Relaxed point defects in CuAlO2 (R-3m)

Each is one defect in a periodic cell, named by the atoms that it adds and removes. Nearby atoms may have rearranged, and its site needn't be the most stable one. Unless it was free, the lattice is the bulk crystal's, which may come from another functional.

One interstitial Au atom (Al20AuCu20O40, charge +1), loosely relaxed in r2SCAN:
81
Lattice="0 9.8551 0 7.1123 4.1063 -5.6476 -7.1123 4.1063 -5.6476" pbc="T T T"
O -0.021 8.243 -9.438
O -1.46 10.697 -9.432
O 1.389 10.694 -9.424
O -0.037 13.148 -9.442
O -1.441 15.615 -9.442
O 1.392 15.629 -9.438
Al -1.443 7.431 -8.519
Al 1.396 7.418 -8.478
Al -2.886 9.873 -8.482
Al -0.039 9.881 -8.471
Al -1.46 12.326 -8.478
Al 1.385 12.334 -8.476
Al -2.889 14.788 -8.513
Al -0.022 14.792 -8.537
Al 2.806 14.802 -8.469
Al 2.797 9.874 -8.43
O -2.877 6.596 -7.625
O -0.029 6.619 -7.512
O 2.801 6.588 -7.503
O -4.307 9.05 -7.524
O 4.228 9.049 -7.48
O -1.462 9.055 -7.516
O 1.383 9.07 -7.493
O -2.891 11.501 -7.506
O -0.041 11.522 -7.508
O 2.796 11.534 -7.491
O -4.299 13.992 -7.51
O -1.476 13.967 -7.51
O 1.382 13.985 -7.519
O 4.227 13.993 -7.503
Cu -0.646 5.269 -5.965
Cu 4.242 4.148 -5.655
Cu -4.339 9.035 -5.651
Cu 7.085 9.04 -5.655
Cu 1.465 13.945 -5.657
Cu -4.36 4.129 -5.641
Cu 7.091 4.148 -5.65
Cu -5.748 6.597 -5.649
Au -2.91 6.612 -5.645
Cu 2.835 6.595 -5.645
Cu 5.665 6.583 -5.645
Cu 0.277 7.207 -5.586
Cu 4.245 9.042 -5.635
Cu -1.479 9.09 -5.645
Cu 1.489 9.238 -5.637
Cu -3.01 11.314 -5.646
Cu -5.727 11.522 -5.65
Cu -0.038 11.505 -5.648
Cu 2.812 11.545 -5.648
Cu 5.674 11.514 -5.644
Cu -1.888 13.365 -5.567
O -4.306 4.135 -3.769
O -1.48 4.112 -3.761
O 1.378 4.131 -3.804
O 4.232 4.141 -3.81
O -0.03 6.62 -3.765
O 2.805 6.598 -3.788
O -4.304 9.049 -3.78
O 4.229 9.042 -3.782
O -1.464 9.058 -3.773
O 1.392 9.073 -3.78
O -2.895 11.505 -3.784
O -0.045 11.518 -3.789
O 2.796 11.514 -3.806
O -2.88 6.593 -3.669
Al 2.792 3.317 -2.867
Al -2.89 3.306 -2.789
Al -0.044 3.304 -2.827
Al -1.443 5.766 -2.787
Al 1.385 5.779 -2.829
Al -0.037 8.247 -2.795
Al 2.805 8.235 -2.816
Al -2.881 8.254 -2.78
Al -1.46 10.7 -2.822
Al 1.383 10.707 -2.815
O -1.463 2.475 -1.856
O 1.388 2.495 -1.874
O -0.027 4.947 -1.868
O 1.395 7.423 -1.856
O -0.034 9.889 -1.858
O -1.45 7.426 -1.838

One interstitial Au atom (Al20AuCu20O40, charge -1), loosely relaxed in r2SCAN:
81
Lattice="0 9.8551 0 7.1123 4.1063 -5.6476 -7.1123 4.1063 -5.6476" pbc="T T T"
O -1.421 10.717 -9.458
O -1.408 15.588 -9.454
O 0.033 8.197 -9.448
O 1.434 10.68 -9.413
O -0.028 13.142 -9.414
O 1.402 15.61 -9.406
Al -1.429 7.396 -8.47
Al -2.848 9.856 -8.468
Al 0.015 9.864 -8.528
Al -1.431 12.314 -8.453
Al -2.849 14.768 -8.512
Al -0.018 14.789 -8.454
Al 1.41 7.382 -8.448
Al 2.846 9.834 -8.43
Al 1.411 12.327 -8.43
Al 2.829 14.781 -8.424
O -2.856 6.485 -7.599
O -4.35 9.079 -7.592
O -1.353 9.085 -7.636
O -0.024 6.581 -7.508
O 2.832 6.561 -7.492
O 1.439 9.025 -7.497
O 4.263 8.969 -7.463
O -2.845 11.486 -7.505
O 0.004 11.512 -7.499
O 2.846 11.496 -7.5
O -4.262 13.943 -7.501
O -1.431 13.947 -7.501
O 1.37 13.99 -7.463
O 4.253 13.954 -7.483
Cu -0.729 9.441 -5.651
Cu 2.847 11.501 -5.654
Cu 5.677 11.495 -5.652
Cu -7.057 4.115 -5.628
Cu 1.367 4.137 -5.629
Cu -2.898 5.909 -5.646
Cu -5.572 6.638 -5.634
Cu 2.848 6.585 -5.644
Cu 5.686 6.595 -5.648
Cu -0.17 6.669 -5.634
Au -2.73 8.249 -5.634
Cu 1.593 8.999 -5.63
Cu 4.274 8.98 -5.622
Cu 6.99 9.02 -5.63
Cu -4.828 9.335 -5.637
Cu -2.833 11.316 -5.623
Cu -5.759 11.581 -5.626
Cu 0.08 11.656 -5.629
Cu -4.326 13.83 -5.635
Cu -1.383 13.866 -5.634
Cu 4.249 13.939 -5.64
O -4.278 4.067 -3.767
O -1.423 4.069 -3.766
O 1.389 4.096 -3.792
O 4.254 4.104 -3.788
O -0.021 6.574 -3.762
O 2.839 6.598 -3.801
O 1.447 9.031 -3.765
O 4.263 9.026 -3.77
O 0.013 11.51 -3.76
O 2.816 11.479 -3.808
O -2.855 6.428 -3.694
O -4.386 9.092 -3.693
O -1.315 9.098 -3.651
O -2.849 11.477 -3.747
Al 1.398 5.759 -2.867
Al -2.846 8.21 -2.905
Al -2.85 3.258 -2.82
Al 0.003 3.278 -2.8
Al 2.841 3.287 -2.816
Al -1.433 5.728 -2.786
Al 0.004 8.218 -2.776
Al 2.847 8.203 -2.801
Al -1.415 10.675 -2.767
Al 1.433 10.678 -2.808
O 1.437 2.473 -1.857
O -1.417 2.455 -1.845
O -0.021 4.918 -1.85
O -1.435 7.378 -1.847
O 1.414 7.398 -1.848
O 0.056 9.886 -1.808
